Relaxed surfaces of Sc2SbTe (P63/mmc)

Miller indices refer to the conventional cell with roughly a = 4.2 Å, c = 13.7 Å. A slab's termination, or an adsorbate's site, needn't be the most stable one. Unless it was free, the lattice is the bulk crystal's, which may come from another functional.

A (10-10) slab (6 Sb, 12 Sc and 6 Te atoms), relaxed in RPBE:
24
Lattice="4.2009 0 0 0 13.8398 0 0 0 27.027" pbc="T T F"
Te 2.1 3.46 7.568
Sc 0 1.772 8.938
Sc 0 5.148 8.938
Sb 2.1 7 9.705
Sb 2.1 13.759 9.705
Sc 0 8.397 11.14
Sc 0 12.363 11.14
Te 0 3.46 11.296
Te 2.1 10.38 12.141
Sc 2.1 1.584 12.328
Sc 2.1 5.336 12.328
Sb 0 0 13.513
Sb 0 6.92 13.513
Sc 2.1 8.504 14.699
Sc 2.1 12.256 14.699
Te 2.1 3.46 14.886
Te 0 10.38 15.731
Sc 0 1.477 15.887
Sc 0 5.443 15.887
Sb 2.1 0.08 17.322
Sb 2.1 6.839 17.322
Sc 0 8.692 18.089
Sc 0 12.068 18.089
Te 2.1 10.38 19.459

A (10-10) slab with O added as an adsorbate (1 O, 12 Sb, 24 Sc and 12 Te atoms), relaxed in RPBE with the first 26 atoms held:
49
Lattice="8.4018 0 0 0 13.8398 0 0 0 27.027" pbc="T T F"
Te 2.1 3.46 6.318
Te 6.301 3.46 6.318
Sc 0 1.772 7.688
Sc 4.201 1.772 7.688
Sc 0 5.148 7.688
Sc 4.201 5.148 7.688
Sb 2.1 7 8.455
Sb 6.301 7 8.455
Sb 2.1 13.759 8.455
Sb 6.301 13.759 8.455
Sc 0 8.397 9.89
Sc 4.201 8.397 9.89
Sc 0 12.363 9.89
Sc 4.201 12.363 9.89
Te 0 3.46 10.046
Te 4.201 3.46 10.046
Te 2.1 10.38 10.891
Te 6.301 10.38 10.891
Sc 2.1 1.584 11.078
Sc 6.301 1.584 11.078
Sc 2.1 5.336 11.078
Sc 6.301 5.336 11.078
Sb 0 0 12.263
Sb 4.201 0 12.263
Sb 0 6.92 12.263
Sb 4.201 6.92 12.263
Sc 2.095 8.512 13.432
Sc 6.306 8.512 13.431
Sc 2.095 12.248 13.432
Sc 6.306 12.248 13.432
Te 2.195 3.46 13.489
Te 6.206 3.46 13.489
Te 0 10.38 14.487
Te 4.201 10.38 14.476
Sc 4.201 1.477 14.623
Sc 4.201 5.443 14.623
Sc 0 1.85 14.997
Sc 0 5.069 14.998
Sb 2.11 0.05 16.044
Sb 6.291 0.051 16.043
O 0 3.46 16
Sb 2.11 6.869 16.043
Sb 6.291 6.869 16.043
Sc 0 8.699 16.847
Sc 4.201 8.692 16.848
Sc 0 12.061 16.847
Sc 4.201 12.068 16.848
Te 2.103 10.38 18.216
Te 6.299 10.38 18.216

A (10-10) slab (12 Sb, 24 Sc and 12 Te atoms), relaxed in RPBE with the first 26 atoms held:
48
Lattice="8.4018 0 0 0 13.8398 0 0 0 27.027" pbc="T T F"
Te 2.1 3.46 6.318
Te 6.301 3.46 6.318
Sc 0 1.772 7.688
Sc 4.201 1.772 7.688
Sc 0 5.148 7.688
Sc 4.201 5.148 7.688
Sb 2.1 7 8.455
Sb 6.301 7 8.455
Sb 2.1 13.759 8.455
Sb 6.301 13.759 8.455
Sc 0 8.397 9.89
Sc 4.201 8.397 9.89
Sc 0 12.363 9.89
Sc 4.201 12.363 9.89
Te 0 3.46 10.046
Te 4.201 3.46 10.046
Te 2.1 10.38 10.891
Te 6.301 10.38 10.891
Sc 2.1 1.584 11.078
Sc 6.301 1.584 11.078
Sc 2.1 5.336 11.078
Sc 6.301 5.336 11.078
Sb 0 0 12.263
Sb 4.201 0 12.263
Sb 0 6.92 12.263
Sb 4.201 6.92 12.263
Sc 2.101 8.506 13.449
Sc 6.301 8.506 13.449
Sc 2.101 12.254 13.449
Sc 6.301 12.254 13.449
Te 2.101 3.46 13.635
Te 6.3 3.46 13.636
Te 0 10.38 14.479
Te 4.201 10.38 14.478
Sc 0 1.478 14.637
Sc 4.201 1.476 14.639
Sc 0 5.441 14.637
Sc 4.201 5.444 14.639
Sb 2.1 0.082 16.076
Sb 6.302 0.082 16.076
Sb 2.099 6.838 16.076
Sb 6.302 6.838 16.076
Sc 0 8.694 16.839
Sc 4.201 8.693 16.838
Sc 0 12.066 16.839
Sc 4.201 12.066 16.838
Te 2.101 10.38 18.209
Te 6.301 10.38 18.208
